Relaxed surfaces of CsAs3Rh4Zn (P4/mmm)

Miller indices refer to the conventional cell with roughly a = 4.1 Å, c = 10.1 Å. A slab's termination, or an adsorbate's site, needn't be the most stable one. Unless it was free, the lattice is the bulk crystal's, which may come from another functional.

A (001) slab with As4CsRh4 beyond the crystal's formula (7 As, 2 Cs, 8 Rh and 1 Zn atoms), relaxed in r2SCAN+rVV10:
18
Lattice="4.0241 0 0 0 4.0241 0 0 0 37.6302" pbc="T T F"
As 0 0 8.493
Rh 2.012 0 9.837
Rh 0 2.012 9.837
As 2.012 2.012 11.183
Cs 0 0 13.53
As 2.012 2.012 15.762
Rh 2.012 0 17.183
Rh 0 2.012 17.183
As 0 0 18.815
Zn 2.012 2.012 18.815
Rh 2.012 0 20.447
Rh 0 2.012 20.447
As 2.012 2.012 21.868
Cs 0 0 24.1
As 2.012 2.012 26.447
Rh 2.012 0 27.793
Rh 0 2.012 27.793
As 0 0 29.137

A (001) slab (6 As, 2 Cs, 8 Rh and 2 Zn atoms), relaxed in r2SCAN+rVV10:
18
Lattice="5.691 0 0 0 5.691 0 0 0 27.0051" pbc="T T F"
Cs 0 0 8.468
As 2.845 0 10.441
As 0 2.845 10.441
Rh 1.422 1.422 11.885
Rh 4.269 1.422 11.885
Rh 1.422 4.269 11.885
Rh 4.269 4.269 11.885
As 0 0 13.489
Zn 2.845 0 13.503
Zn 0 2.845 13.503
As 2.845 2.845 13.516
Rh 1.423 1.423 15.12
Rh 4.268 1.423 15.12
Rh 1.423 4.268 15.12
Rh 4.268 4.268 15.12
As 2.845 0 16.564
As 0 2.845 16.564
Cs 2.845 2.845 18.537

A (001) slab with As2 beyond the crystal's formula (8 As, 2 Cs, 8 Rh and 2 Zn atoms), relaxed in r2SCAN+rVV10:
20
Lattice="4.0241 0 0 0 8.0483 0 0 0 27.0051" pbc="T T F"
Zn 2.012 6.036 8.166
As 0 0.109 8.417
As 0 3.915 8.417
Rh 0 6.036 9.737
Rh 2.012 0.021 9.855
Rh 0 2.012 9.903
Rh 2.012 4.003 9.855
As 2.012 6.036 11.205
As 2.012 2.012 11.256
Cs 0 0 13.503
Cs 0 4.024 13.503
As 2.012 6.036 15.749
As 2.012 2.012 15.8
Rh 0 6.036 17.102
Rh 2.012 4.045 17.15
Rh 2.012 8.028 17.15
Rh 0 2.012 17.268
As 0 4.133 18.588
As 0 7.939 18.588
Zn 2.012 2.012 18.839

A (001) slab with As6Rh8 beyond the crystal's formula (12 As, 2 Cs, 16 Rh and 2 Zn atoms), relaxed in r2SCAN+rVV10:
32
Lattice="4.0241 0 0 0 8.0483 0 0 0 33.1142" pbc="T T F"
As 2.012 2.012 8.424
As 2.012 6.036 8.5
Rh 0 2.012 9.826
Rh 2.012 4.033 9.842
Rh 2.012 8.04 9.842
Rh 0 6.036 9.857
Zn 2.012 2.012 11.377
As 0 4.105 11.371
As 0 7.967 11.371
Rh 0 2.012 12.932
Rh 2.012 4.031 12.909
Rh 0 6.036 12.901
Rh 2.012 8.041 12.909
As 2.012 2.012 14.335
As 2.012 6.036 14.282
Cs 0 0 16.557
Cs 0 4.024 16.557
As 2.012 2.012 18.832
As 2.012 6.036 18.78
Rh 2.012 0.007 20.205
Rh 0 2.012 20.214
Rh 2.012 4.017 20.205
Rh 0 6.036 20.183
As 0 0.081 21.743
As 0 3.943 21.743
Zn 2.012 6.036 21.737
Rh 2.012 0.009 23.272
Rh 0 2.012 23.257
Rh 2.012 4.015 23.272
Rh 0 6.036 23.288
As 2.012 2.012 24.614
As 2.012 6.036 24.69

A (001) slab with As6CsRh8 beyond the crystal's formula (9 As, 2 Cs, 12 Rh and 1 Zn atoms), relaxed in r2SCAN+rVV10:
24
Lattice="4.0241 0 0 0 4.0241 0 0 0 43.7393" pbc="T T F"
As 2.012 2.012 8.725
Rh 2.012 0 10.035
Rh 0 2.012 10.035
As 0 0 11.484
Rh 2.012 0 12.933
Rh 0 2.012 12.933
As 2.012 2.012 14.279
Cs 0 0 16.57
As 2.012 2.012 18.816
Rh 2.012 0 20.236
Rh 0 2.012 20.236
As 0 0 21.87
Zn 2.012 2.012 21.87
Rh 2.012 0 23.503
Rh 0 2.012 23.503
As 2.012 2.012 24.923
Cs 0 0 27.169
As 2.012 2.012 29.46
Rh 2.012 0 30.806
Rh 0 2.012 30.806
As 0 0 32.255
Rh 2.012 0 33.705
Rh 0 2.012 33.705
As 2.012 2.012 35.014

A (001) slab with Cs beyond the crystal's formula (3 As, 2 Cs, 4 Rh and 1 Zn atoms), relaxed in r2SCAN+rVV10:
10
Lattice="4.0241 0 0 0 4.0241 0 0 0 27.0051" pbc="T T F"
Cs 0 0 8.489
As 2.012 2.012 10.449
Rh 2.012 0 11.883
Rh 0 2.012 11.883
As 0 0 13.503
Zn 2.012 2.012 13.503
Rh 2.012 0 15.122
Rh 0 2.012 15.122
As 2.012 2.012 16.556
Cs 0 0 18.516
